Relaxed structures: CoZn on amorphous HfO2

The learned potential PET-MAD made the oxide and the electrode by melting and quenching. DFT then relaxed the atoms toward forces of 0.1 eV/Å.

A periodic stack of oxide and electrode (Co46Hf42O84Zn46), relaxed in r2SCAN:
218
Lattice="10.5 0 0 0 10.5 0 0 0 26.6072" pbc="T T T"
Hf 1.516 1.262 0.203
Hf 7.093 7.164 0.246
Hf 5.937 4.145 0.341
O 7.897 5.265 0.493
Hf 10.415 8.467 0.612
Hf 8.158 1.03 0.863
O 10.102 1.687 0.851
O 1.311 9.925 1.059
O 6.392 0.16 1.367
O 5.375 2.565 1.413
O 10.173 4.42 1.52
O 1.498 7.531 1.549
O 2.369 5.13 1.617
O 4.039 9.553 1.569
O 9.082 9.681 1.703
O 9.613 6.993 2.022
O 6.802 8.068 2.006
O 1.817 1.899 2.138
O 8.284 2.759 2.314
O 6.208 4.722 2.336
Hf 10.392 2.716 2.632
Hf 8.218 4.872 2.583
Hf 0.896 5.868 2.632
Hf 2.46 8.945 2.639
Hf 5.637 9.896 3.104
Hf 8.427 8.302 3.228
Hf 5.776 2.881 3.313
O 4.348 0.884 3.476
O 1.491 3.629 3.823
O 4.186 8.45 3.803
O 1.709 10.326 3.946
O 6.796 1.29 4.039
Hf 2.686 1.818 3.965
O 9.853 4.716 3.989
O 7.966 6.445 3.967
O 1.711 7.16 4.067
O 9.85 1.858 4.407
O 7.06 9.194 4.431
O 7.391 3.949 4.501
O 10.012 8.79 4.539
O 4.184 3.18 4.59
Hf 0.085 0.126 5.295
Hf 4.277 7.343 5.485
Hf 7.787 2.162 5.572
Hf 0.661 3.777 5.649
Hf 8.469 5.475 5.643
O 1.584 1.693 5.763
Hf 0.811 7.619 5.831
O 5.124 5.62 5.91
O 10.48 5.837 6.129
O 8.589 0.293 6.24
O 2.407 4.276 6.427
O 6.165 2.71 6.528
O 9.177 3.554 6.457
O 8.164 7.291 6.498
O 5.331 8.629 6.462
Hf 4.468 3.868 6.576
O 2.654 7.366 6.577
Hf 7.319 9.049 6.682
O 0.71 9.441 6.764
Zn 2.639 1.402 7.53
Zn 10.055 2.962 8.363
Zn 4.753 9.117 8.398
Zn 8.584 0.689 8.476
Zn 1.946 4.182 8.507
Zn 3.049 6.814 8.519
Zn 0.927 10.114 8.683
Zn 10.374 5.763 8.998
Zn 8.71 7.72 9.007
Zn 5.641 0.978 9.165
Zn 5.941 3.55 9.241
Co 7.155 9.477 9.226
Co 3.778 2.603 9.255
Co 3.24 0.164 9.52
Zn 6.197 7.137 9.472
Co 1.49 1.941 9.579
Co 3.995 4.945 9.743
Zn 8.037 5.443 9.804
Zn 8.166 3.055 10.042
Zn 0.531 7.953 10.04
Co 2.79 8.616 10.075
Co 9.422 9.751 10.22
Co 9.866 1.491 10.344
Co 1.887 5.917 10.397
Co 10.492 3.917 10.538
Zn 5.314 9.247 10.793
Co 7.601 0.808 10.858
Co 2.384 3.657 10.86
Co 4.15 7.066 10.863
Co 5.914 5.171 10.984
Zn 1.163 10.265 11.201
Co 2.98 1.44 11.359
Co 4.558 3.236 11.448
Zn 9.978 6.204 11.628
Zn 7.827 9.012 11.715
Co 0.867 2.164 11.942
Co 6.695 2.953 11.902
Zn 5.219 0.923 11.952
Co 7.952 4.924 12.245
Co 3.642 5.306 12.216
Zn 6.408 7.093 12.216
Co 2.028 7.404 12.152
Co 3.36 9.607 12.166
Co 9.123 2.813 12.334
Co 9.633 0.511 12.567
Zn 1.231 4.789 12.582
Zn 10.29 8.662 12.655
Co 7.357 1.102 13.113
Co 5.909 9.43 13.178
Zn 2.829 2.901 13.276
Zn 5.764 4.855 13.425
Co 8.509 7.058 13.386
Zn 4.271 7.649 13.362
Co 1.831 0.578 13.516
Co 9.627 4.698 13.835
Co 0.354 6.692 13.979
Co 8.275 9.596 13.983
Co 0.272 2.232 14.131
Zn 5.331 2.411 14.107
Co 7.667 3.335 14.11
Co 2.546 6.259 14.202
Zn 2.066 8.76 14.219
Zn 4.036 0.147 14.321
Co 8.796 1.262 14.817
Co 3.743 4.449 14.781
Co 0.014 10.16 14.782
Co 1.228 4.278 14.902
Co 6.439 0.253 15.109
Zn 6.735 8.013 15.056
Zn 7.795 5.63 15.194
Co 9.435 8.038 15.212
Co 2.381 2.158 15.513
Co 9.44 3.364 15.731
Zn 4.601 6.577 15.804
Zn 5.838 4.172 15.967
Co 10.144 5.666 16.011
Co 1.028 7.546 16.035
Co 2.225 10.342 16.12
Zn 4.898 9.247 16.288
Zn 7.3 2.152 16.426
Co 2.322 5.666 16.4
Zn 8.297 9.919 16.434
Zn 0.186 1.395 16.532
Zn 4.691 1.396 16.457
Zn 3.558 3.718 17.045
Zn 0.936 3.749 17.225
Zn 2.925 8.144 17.192
Zn 0.257 9.409 17.194
Zn 8.885 7.38 17.401
Zn 8.513 4.621 17.526
Zn 2.469 1.519 17.895
Zn 0.755 6.214 18.101
O 7.495 4.711 19.178
O 2.737 1.767 19.94
Hf 7.508 6.602 19.948
O 0.441 6.047 20.042
O 5.655 7.064 20.213
O 2.367 8.446 20.322
O 0.122 9.91 20.48
O 7.747 1.253 20.606
O 8.906 7.978 20.577
Hf 2.169 10.431 20.584
O 5.463 2.716 20.7
Hf 7.636 3.349 20.706
O 9.577 3.456 20.754
Hf 0.486 7.893 20.802
O 4.249 10.212 20.947
O 6.652 9.451 21.001
O 2.803 4.779 21.095
Hf 0.677 4.415 21.23
Hf 8.638 9.984 21.35
Hf 3.547 2.913 21.433
Hf 5.899 0.832 21.539
Hf 4.903 8.376 21.473
O 7.609 5.454 21.619
O 1.443 2.68 22.055
O 1.946 0.073 22.555
O 9.64 0.573 22.684
O 7.352 3.124 22.721
O 4.467 1.635 22.836
O 0.78 7.958 22.775
O 0.797 5.458 22.922
O 3.384 7.832 22.896
Hf 2.973 5.728 22.952
O 7.187 0.331 23.109
O 5.046 5.928 23.117
O 8.8 8.368 23.217
O 5.717 8.694 23.307
Hf 0.516 1.571 23.443
O 3.359 3.816 23.467
Hf 6.955 5.171 23.486
Hf 2.025 9.155 24.028
Hf 10.066 6.957 24.226
Hf 7.627 1.965 24.405
O 8.824 5.233 24.4
Hf 7.458 9.157 24.386
O 9.608 2.65 24.484
O 6.881 6.904 24.629
Hf 4.37 2.53 24.708
Hf 4.812 7.404 24.72
O 6.125 3.716 24.77
O 2.978 6.281 24.93
O 1.153 0.402 24.957
O 5.823 1.162 25.238
O 3.653 9.12 25.248
O 0.725 8.289 25.31
O 8.263 0.252 25.583
O 0.357 5.747 25.839
O 8.805 7.926 25.924
O 1.198 3.247 25.988
Hf 9.631 4.1 25.983
O 6.073 8.793 25.955
O 3.416 1.285 26.068
O 4.005 3.906 26.188
Hf 2.287 4.935 26.307
O 7.806 2.801 26.353
O 5.354 6.193 26.501
Hf 4.837 10.356 26.512

A periodic stack of oxide and electrode (Co46Hf42O84Zn46), relaxed in r2SCAN:
218
Lattice="10.5 0 0 0 10.5 0 0 0 26.75" pbc="T T T"
O 3.361 4.059 -0.002
O 6.815 1.156 0.059
O 9.536 0.39 0.235
Hf 2.649 2.097 0.269
O 1.424 6.066 0.504
Hf 5.231 0.048 0.607
Hf 6.389 3.071 0.649
O 8.351 3.641 0.581
Hf 5.698 7.225 0.559
O 4.087 8.828 0.89
O 1.216 8.675 0.974
O 3.894 6.427 1.052
O 6.734 9.027 1.093
O 9.549 5.689 1.317
O 4.557 2.002 1.353
O 9.3 8.459 1.414
O 1.99 0.709 1.653
Hf 10.316 3.816 1.658
Hf 10.481 10.218 1.843
O 7.114 6.469 1.863
O 1.876 3.286 1.972
Hf 3.438 4.744 2.102
Hf 0.298 7.088 2.091
O 5.396 4.265 2.2
O 10.187 1.897 2.44
O 7.009 2.44 2.6
O 5.239 0.036 2.654
Hf 7.695 8.378 2.889
O 8.613 10.338 2.894
O 0.699 5.233 3.179
O 2.124 7.766 3.221
Hf 3.804 9.134 3.17
Hf 7.037 4.836 3.397
O 5.414 8.022 3.409
Hf 1.849 1.738 3.489
Hf 5.237 1.937 3.53
O 8.885 3.892 3.704
O 9.416 7.465 3.716
Hf 8.548 1.639 3.752
O 3.494 3.067 3.809
O 3.53 5.633 3.859
O 0.787 10.389 3.861
O 3.495 0.565 4.265
O 7.157 6.419 4.547
O 5.831 3.912 4.71
O 6.692 1.185 4.823
O 0.736 2.625 4.856
O 7.422 8.915 4.875
Hf 0.182 4.478 4.956
Hf 2.442 6.996 5.093
O 3.651 8.657 5.213
O 9.189 0.871 5.517
Hf 3.986 4.3 5.488
Hf 5.673 7.68 5.548
Hf 8.798 7.359 5.742
O 0.715 7.95 5.698
O 1.934 5.058 5.777
Hf 0.318 9.961 5.794
O 4.331 6.251 6.115
O 9.517 5.518 6.225
Hf 3.821 0.32 6.322
O 4.167 2.309 6.3
Hf 7.506 10.485 6.326
O 1.926 0.157 6.629
O 5.543 9.592 6.572
O 9.132 9.141 6.725
O 7.104 7.261 6.928
Zn 5.866 2.376 7.518
Zn 9.274 5.223 8.14
Zn 5.451 9.308 8.602
Zn 6.813 4.289 8.718
Zn 9.215 9.856 8.799
Zn 6.774 6.954 8.956
Zn 7.207 0.972 9.069
Zn 0.563 0.784 9.315
Zn 10.303 3.337 9.541
Zn 3.057 1.212 9.748
Zn 0.863 8.54 9.712
Zn 3.219 9.105 9.711
Zn 9.11 7.515 9.843
Zn 5.322 2.525 10.019
Co 8.45 5.292 10.247
Zn 7.285 9.35 10.313
Zn 0.487 6.059 10.365
Co 5.028 0.061 10.61
Zn 2.183 4.245 10.569
Co 5.238 8.012 10.592
Zn 7.922 3.031 10.687
Zn 5.859 5.467 10.848
Zn 2.928 6.869 11.049
Co 1.213 2.125 11.212
Zn 9.444 1.233 11.51
Zn 1.702 10.243 11.497
Zn 9.488 9.18 11.619
Co 6.861 1.155 11.699
Co 3.617 2.47 11.668
Co 10.28 4.073 11.784
Zn 7.392 7.232 11.932
Co 3.953 4.754 12.121
Co 5.901 3.288 12.218
Co 3.629 9.021 12.206
Co 7.792 4.795 12.422
Co 9.615 6.417 12.351
Zn 6.142 9.393 12.566
Co 1.389 5.697 12.679
Co 0.897 8.167 12.677
Zn 4.924 7.071 12.78
Co 2.052 3.568 12.928
Zn 4.566 0.705 13.019
Co 8.304 2.681 13.139
Co 2.231 1.373 13.293
Co 0.164 10.469 13.363
Co 0.132 2.349 13.476
Zn 8.101 0.264 13.672
Co 5.803 5.089 13.684
Co 4.268 3.044 13.948
Co 9.558 4.524 13.875
Zn 2.668 7.33 13.953
Zn 9.124 8.442 13.992
Co 6.349 2.038 14.082
Co 2.385 9.799 14.074
Co 8.011 6.254 14.249
Co 3.369 5.081 14.319
Co 6.769 8.11 14.55
Co 4.477 9.024 14.46
Zn 0.219 6.534 14.669
Co 7.466 4.03 14.881
Co 1.098 4.262 14.882
Co 6.006 0.003 15.069
Co 0.678 8.821 15.095
Co 4.825 6.79 15.162
Co 3.533 1.078 15.292
Co 9.846 0.366 15.425
Co 1.322 1.901 15.42
Co 9.595 2.804 15.514
Co 5.212 4.562 15.806
Co 7.751 1.512 15.904
Co 3.082 3.365 15.931
Co 7.961 9.581 15.985
Co 9.264 5.104 16.081
Co 3.081 8.231 16.128
Zn 5.377 2.235 16.421
Zn 2.474 5.814 16.447
Co 9.19 7.475 16.395
Co 1.649 10.322 16.41
Zn 6.989 6.229 16.483
Co 5.698 8.522 16.508
Zn 7.661 3.597 17.196
Zn 1.078 7.785 17.224
Zn 4.04 10.103 17.159
Zn 0.778 3.771 17.26
Zn 9.937 9.546 17.433
Zn 6.471 0.171 17.513
Zn 10.435 1.49 17.519
Zn 4.627 6.666 17.588
Zn 2.657 1.718 17.674
Zn 4.01 4.215 17.918
Zn 10.11 5.931 18.062
Zn 7.551 8.317 18.069
O 2.69 1.297 19.73
O 7.203 4.737 19.946
O 10.155 6.322 19.953
O 7.414 8.193 20.187
Hf 1.135 2.455 20.31
Hf 8.153 6.382 20.492
O 5.375 10.358 20.633
O 1.631 4.31 20.802
O 9.901 2.087 21.053
Hf 3.924 0.978 21.275
O 4.533 3.065 21.263
Hf 6.224 4.208 21.587
Hf 0.811 6.096 21.606
Hf 6.763 9.42 21.682
O 8.846 10.031 21.778
O 6.759 6.117 22.039
O 2.853 6.198 22.084
O 2.2 2.104 22.217
O 9.311 6.184 22.241
O 2.907 9.848 22.322
Hf 3.012 4.039 22.418
O 7.771 3.36 22.46
Hf 8.837 1.428 22.567
O 0.948 7.931 22.585
O 6.846 0.815 22.665
O 5.149 8.233 22.775
Hf 3.097 7.953 23.133
O 4.889 4.776 23.197
O 0.766 4.86 23.279
O 7.783 8.399 23.314
Hf 9.838 8.978 23.266
O 4.423 1.169 23.384
Hf 9.089 4.656 23.545
O 0.143 0.342 23.62
Hf 6.465 7.066 23.891
O 9.665 2.788 24.02
Hf 2.694 0.439 24.08
O 2.841 3.785 24.421
O 7.46 5.315 24.508
Hf 6.104 1.057 24.581
O 8.281 0.632 24.715
O 2.381 6.572 24.873
O 2.78 9.058 24.872
Hf 4.67 4.652 25.193
O 9.662 8.727 25.19
O 5.797 2.977 25.334
O 4.933 6.802 25.308
Hf 10.136 1.453 25.385
Hf 1.345 4.938 25.375
O 9.836 5.352 25.352
O 6.085 9.716 25.422
O 1.571 1.108 25.61
O 4 0.889 25.883
O 7.398 7.432 25.968
Hf 8.115 9.481 26.188
O 0.573 3.189 26.544
Hf 8.2 5.616 26.546
Hf 2.59 7.714 26.614
O 6.15 5.081 26.7

A periodic stack of oxide and electrode (Co46Hf42O84Zn46), relaxed in r2SCAN:
218
Lattice="10.5 0 0 0 10.5 0 0 0 26.2057" pbc="T T T"
O 5.338 4.046 0.001
Hf 0.987 1.017 0.307
Hf 4.705 6.064 0.481
O 2.853 8.006 0.494
O 0.447 9.575 0.461
O 9.12 1.009 0.569
O 7.193 9.59 0.698
Hf 7.737 4.159 0.774
O 9.104 7.785 0.775
O 6.834 5.923 0.901
Hf 3.739 3.156 1.108
O 5.154 1.487 1.248
Hf 0.874 7.782 1.301
O 1.78 3.791 1.604
O 5.195 7.734 1.606
O 2.438 0.219 1.685
Hf 7.235 7.824 1.712
Hf 3.979 9.446 1.777
O 9.502 3.822 2.016
O 4.202 5.004 2.106
O 7.148 2.879 2.184
O 0.478 1.44 2.274
Hf 8.999 1.778 2.558
O 0.496 6.291 2.647
O 10.427 8.774 3.005
O 7.511 0.549 3.132
O 2.519 8.516 3.08
Hf 5.833 1.724 3.232
O 3.984 2.717 3.16
Hf 0.654 4.335 3.283
Hf 1.131 10.379 3.398
O 7.081 8.604 3.486
O 4.744 10.322 3.471
O 7.775 6.202 3.653
Hf 4.247 4.578 4.088
O 2.367 5.242 4.236
O 8.736 2.732 4.347
Hf 9.869 7.211 4.28
O 9.843 0.458 4.385
O 4.759 6.493 4.549
O 0.94 2.836 4.702
O 6.073 3.601 4.653
Hf 2.697 7.291 4.667
O 9.925 5.189 4.753
O 2.396 0.44 4.885
Hf 8.006 4.544 4.943
Hf 7.814 10.061 4.928
Hf 6.594 7.275 5.079
O 6.138 1.099 5.279
O 0.921 7.502 5.394
O 8.595 8.235 5.443
Hf 4.426 10.144 5.497
Hf 2.335 2.17 5.943
O 3.795 3.61 5.941
O 6.15 9.1 5.884
Hf 9.664 1.942 5.972
O 3.494 8.508 5.958
O 7.123 5.779 6.233
Hf 5.492 2.613 6.505
O 8.55 0.429 6.646
O 8.437 3.403 6.712
O 4.048 1.211 6.767
O 0.827 1.961 7.18
Zn 8.67 4.493 8.28
Zn 8.668 9.852 8.406
Zn 10.217 7.587 8.762
Zn 6.701 1.169 8.863
Zn 2.077 8.568 8.905
Zn 0.959 5.103 9.028
Zn 0.571 1.473 9.061
Zn 5.748 3.454 9.214
Zn 5.908 8.908 9.311
Zn 7.128 6.317 9.467
Zn 3.382 4.604 9.55
Zn 4.567 6.754 9.609
Zn 2.414 0.215 9.906
Co 0.082 9.706 9.895
Co 9.412 5.768 10.017
Zn 8.93 1.226 10.135
Co 8.384 8.244 10.268
Zn 4.87 0.572 10.394
Zn 10.273 3.467 10.583
Zn 2.036 6.732 10.569
Zn 2.409 2.742 10.829
Co 3.765 8.765 10.75
Co 7.239 10.124 10.84
Zn 7.692 4.213 10.958
Co 6.721 1.972 11.141
Co 6.131 7.601 11.309
Co 10.269 7.724 11.423
Co 0.712 1.269 11.546
Zn 4.784 3.652 11.493
Co 1.518 9.185 11.658
Co 8.261 6.454 11.894
Co 0.111 5.446 12.033
Co 4.012 6.624 11.985
Zn 9.5 10.112 12.066
Zn 3.2 0.324 12.152
Co 5.49 9.699 12.324
Zn 8.946 2.112 12.42
Zn 2.576 4.691 12.597
Co 5.006 1.644 12.931
Zn 6.096 5.509 12.895
Co 1.615 7.082 12.879
Zn 7.72 8.622 12.861
Co 0.496 3.382 12.975
Co 6.786 3.138 13.065
Co 3.37 8.566 13.191
Co 7.149 0.606 13.322
Co 2.384 2.177 13.393
Zn 8.814 4.568 13.512
Co 9.701 6.987 13.597
Co 5.449 7.728 13.617
Co 0.401 8.958 13.677
Co 0.219 1.132 13.983
Co 4.63 3.821 13.959
Co 3.526 6.356 14.216
Co 4.604 10.28 14.316
Co 2.232 10.381 14.25
Zn 0.834 5.557 14.558
Co 8.437 2.355 14.717
Zn 7.502 6.817 14.724
Zn 9 9.996 14.727
Co 6.104 2.064 14.998
Co 3.848 1.823 15.143
Co 6.913 4.229 15.127
Co 1.94 7.959 15.123
Zn 6.636 9.251 15.18
Co 0.044 3.32 15.26
Zn 2.537 3.914 15.298
Co 5.348 5.959 15.501
Co 1.647 1.627 15.747
Co 10.09 7.734 15.73
Co 9.08 5.421 15.767
Zn 4.285 8.253 15.766
Co 0.66 9.947 15.84
Co 7.598 0.779 16.156
Co 4.846 3.807 16.263
Co 5.277 0.328 16.449
Co 9.845 1.345 16.425
Zn 3.168 6.014 16.622
Zn 2.963 10.146 16.619
Zn 8.693 3.377 17.028
Zn 0.584 5.488 17.044
Zn 6.893 5.139 17.323
Zn 8.513 7.134 17.404
Zn 5.983 7.454 17.39
Zn 1.316 8.157 17.429
Zn 6.358 2.438 17.472
Zn 9.407 9.65 17.497
Zn 3.585 2.003 17.557
Zn 0.859 3.036 17.591
Co 1.072 0.585 17.906
Zn 6.875 9.747 17.93
Co 8.253 1.196 18.403
O 3.738 5.389 19.343
O 1.479 7.511 19.365
O 4.213 2.179 19.542
O 1.542 0.493 19.71
Hf 1.895 5.564 19.669
O 9.245 8.602 19.927
O 1.35 3.588 20.204
Hf 0.788 9.197 20.234
O 7.993 1.627 20.298
O 4.895 8.028 20.324
Hf 5.285 6.054 20.392
Hf 2.497 1.944 20.537
O 6.304 4.129 20.518
Hf 6.009 2.056 20.636
O 9.563 5.061 20.949
Hf 8.233 10.152 20.884
O 6.142 0.016 21.017
O 7.116 6.324 21.367
Hf 9.096 7.113 21.356
Hf 4.415 9.529 21.474
O 2.353 9.475 21.607
O 1.956 5.53 21.737
O 10.105 10.343 21.764
O 3.967 1.2 21.905
O 0.334 7.882 21.874
Hf 7.78 4.4 21.99
Hf 0.53 4.042 22.131
O 7.773 8.546 22.18
O 4.599 6.135 22.251
O 1.643 2.309 22.458
O 6.664 2.669 22.548
O 9.3 3.186 22.939
O 8.977 6.085 23.148
Hf 6.408 7.236 23.244
O 4.997 8.841 23.226
Hf 0.8 9.367 23.237
Hf 3.001 5.725 23.549
O 3.876 3.717 23.59
O 6.699 5.094 23.638
Hf 3.133 1.741 23.771
O 2.203 7.606 23.836
O 1.207 4.657 23.96
Hf 5.75 3.432 24.219
O 2.489 10.299 24.243
O 9.975 8.418 24.411
O 5.051 1.486 24.489
O 7.802 0.314 24.576
O 10.439 0.43 24.56
Hf 9.096 1.984 24.565
O 4.675 6.812 24.758
Hf 3.593 8.638 24.821
O 7.408 7.638 24.908
Hf 9.17 6.643 25.03
O 7.353 2.685 25.509
O 0.142 2.695 25.642
O 9.168 4.744 25.709
O 2.668 2.143 25.815
O 2.989 5.095 25.843
Hf 9.009 9.62 25.804
Hf 6.221 0.628 25.901
Hf 0.994 4.505 25.992
O 0.559 6.459 26.037
O 4.691 9.808 26.077

A periodic stack of oxide and electrode (Co46Hf42O84Zn46), relaxed in r2SCAN:
218
Lattice="10.5 0 0 0 10.5 0 0 0 26.5148" pbc="T T T"
Hf 5.681 1.61 0.123
Hf 8.309 4.299 0.176
Hf 8.432 9.113 0.242
Hf 5.645 6.504 0.351
O 1.937 0.056 0.554
O 9.936 7.75 0.643
O 4.452 0.104 0.878
O 1.595 5.047 1.009
O 6.87 8.202 1.107
O 7.087 0.388 1.155
O 1.953 7.703 1.234
O 7.138 5.512 1.374
O 4.399 8.155 1.376
O 5.071 2.743 1.644
O 2.547 2.793 1.608
O 9.674 4.844 1.585
O 0.009 1.888 1.704
O 4.216 5.589 1.727
O 7.964 2.946 1.789
O 9.503 9.884 1.904
Hf 2.838 0.806 2.325
Hf 5.772 9.584 2.26
Hf 0.683 3.711 2.379
Hf 8.614 1.16 2.481
Hf 0.238 8.29 2.538
Hf 3.42 7.122 2.821
O 1.65 9.794 3.009
Hf 4.396 3.968 3.092
Hf 8.151 5.071 3.168
O 9.319 6.882 3.315
O 4.332 0.003 3.456
O 7.2 10.389 3.605
O 6.142 4.661 3.724
O 1.612 7.069 3.722
O 2.098 4.214 3.783
O 5.081 8.108 3.773
O 9.574 3.783 3.923
O 2.046 1.58 4.057
O 9.423 1.063 4.447
O 3.869 5.854 4.39
O 10.235 8.974 4.515
O 4.353 2.868 4.807
Hf 1.066 10.441 4.911
O 7.645 6.134 5.028
Hf 1.746 5.628 5.25
Hf 9.163 7.452 5.286
Hf 5.644 6.102 5.428
Hf 4.536 9.39 5.367
Hf 7.669 0.274 5.528
O 7.493 2.377 5.689
O 2.635 9.573 5.715
Hf 2.443 2.744 5.811
Hf 9.688 2.672 5.811
O 0.706 3.944 5.889
O 5.717 0.405 6.012
O 7.957 8.864 6.098
O 0.166 6.542 6.17
O 0.845 1.465 6.274
Hf 5.592 2.646 6.399
O 5.075 7.752 6.359
O 2.933 4.71 6.554
O 5.665 4.639 6.756
O 3.771 2.054 7.187
Zn 8.34 9.03 8.02
Zn 8.775 1.232 8.229
Zn 10.308 6.074 8.163
Zn 2.345 4.876 8.384
Zn 9.413 3.521 8.666
Zn 5.134 4.974 8.831
Zn 4.103 1.675 9.128
Zn 0.722 9.14 9.071
Zn 6.651 0.331 9.367
Zn 8.034 5.691 9.36
Zn 6.859 3.193 9.552
Co 9.396 7.732 9.704
Co 1.338 6.916 9.832
Zn 4.636 7.526 9.753
Zn 3.099 9.618 9.79
Zn 1.492 0.898 9.856
Co 0.626 4.569 10.002
Zn 9.029 10.037 10.129
Zn 7.042 8.23 10.182
Co 2.34 3.113 10.39
Co 3.258 5.53 10.376
Co 10.459 2.451 10.739
Co 4.602 3.451 10.721
Co 8.291 1.716 10.915
Co 5.177 9.706 11.009
Co 8.861 4.047 11.092
Co 9.979 6.138 11.111
Co 5.918 1.556 11.27
Co 3.613 1.11 11.411
Zn 5.373 5.686 11.379
Co 2.927 7.842 11.359
Co 0.506 8.236 11.552
Zn 7.741 6.136 11.895
Zn 10.182 0.187 12.05
Co 6.697 3.731 11.998
Co 1.625 6.073 11.953
Co 7.299 10.212 11.997
Co 8.705 8.376 12.116
Co 1.559 1.87 12.238
Co 2.041 9.974 12.209
Co 0.415 4.118 12.352
Zn 2.97 4.207 12.424
Co 6.132 7.92 12.457
Co 4.698 2.617 12.948
Co 7.383 1.828 13.119
Co 9.675 2.343 13.054
Co 3.928 6.532 13.149
Zn 4.083 8.999 13.214
Co 5.458 0.453 13.284
Co 8.442 4.349 13.445
Co 1.909 7.751 13.436
Zn 10.207 6.348 13.505
Co 3.197 0.836 13.738
Co 6.16 5.589 13.685
Zn 10.342 8.921 13.909
Co 0.864 0.722 14.159
Co 6.881 9.331 14.207
Zn 8.865 0.346 14.322
Zn 7.987 7.166 14.251
Zn 2.09 2.929 14.362
Co 6.356 3.445 14.415
Co 1.877 5.567 14.408
Zn 4.092 4.494 14.642
Co 5.528 7.557 14.713
Zn 10.41 4.089 14.819
Co 2.2 9.517 14.767
Co 4.577 2.055 15.226
Co 8.424 2.631 15.208
Co 6.627 0.977 15.327
Co 3.368 7.394 15.29
Co 4.587 9.961 15.433
Zn 7.941 4.948 15.781
Zn 0.915 7.563 15.763
Co 0.062 1.782 15.871
Co 8.837 8.95 15.864
Zn 2.52 1.112 16.206
Zn 5.563 5.521 16.304
Co 1.555 3.556 16.59
Zn 0.445 9.986 16.738
Zn 6.465 2.974 16.783
Zn 2.898 5.624 16.801
Zn 7.412 7.18 16.769
Zn 6.671 9.525 16.759
Zn 8.589 0.761 16.883
Zn 0.349 5.539 16.98
Zn 4.89 7.838 17.095
Zn 2.778 9.107 17.065
Zn 9.515 3.478 17.234
Zn 5.015 0.871 17.317
Zn 3.847 3.315 17.253
Zn 9.739 7.704 17.681
Zn 0.881 1.936 18.147
O -0.001 7.692 19.549
Hf 1.026 9.427 19.622
O 1.33 1.054 19.813
O 2.865 8.92 20.018
O 4.625 0.5 20.187
O 3.576 3.386 20.296
O 6.721 8.421 20.384
O 7.525 0.78 20.494
O 8.558 5.609 20.527
O 9.789 2.691 20.645
Hf 3.039 1.555 20.742
O 6.673 3.407 20.695
O 4.866 6.632 20.759
Hf 4.692 8.917 20.817
O 9.979 10.101 20.804
Hf 3.565 5.119 21.225
O 1.71 5.638 21.206
Hf 6.874 6.629 21.302
Hf 10.45 6.594 21.259
Hf 6.024 1.658 21.389
Hf 8.09 9.661 21.425
Hf 8.412 3.849 21.489
Hf 10.436 1.353 21.899
O 8.668 7.602 22.113
O 1.967 0.333 22.177
O 0.817 8.049 22.317
O 6.07 10.093 22.252
O 4.11 1.759 22.479
O 3.87 8.658 22.633
O 7.191 5.1 22.841
O 1.397 2.728 22.863
O 9.886 5.307 22.868
O 8.83 0.3 22.975
O 4.322 4.631 22.959
O 9.298 2.749 23.145
O 6.4 7.514 23.135
O 6.662 2.45 23.204
Hf 1.986 9.12 23.391
Hf 2.799 1.541 23.988
Hf 8.31 6.578 23.989
Hf 5.499 9.165 24.005
Hf 0.281 3.958 24.158
Hf 5.786 4.172 24.182
Hf 8.114 1.524 24.431
O 1.083 0.293 24.478
O 3.613 10.155 24.655
O 6.464 0.254 25.017
O 1.789 5.117 25.017
O 8.26 8.246 24.996
O 1.843 8.017 25.171
O 4.263 2.475 25.286
O 7.006 5.604 25.34
O 9.659 5.574 25.402
O 1.695 2.624 25.468
O 4.864 7.952 25.516
O 9.637 2.893 25.599
O 6.978 2.947 25.697
O 4.632 5.014 25.781
O 9.143 0.362 25.862
Hf 0.435 1.166 26.257
Hf 0.858 6.531 26.299
Hf 2.978 3.995 26.379
Hf 3.2 9.003 26.435
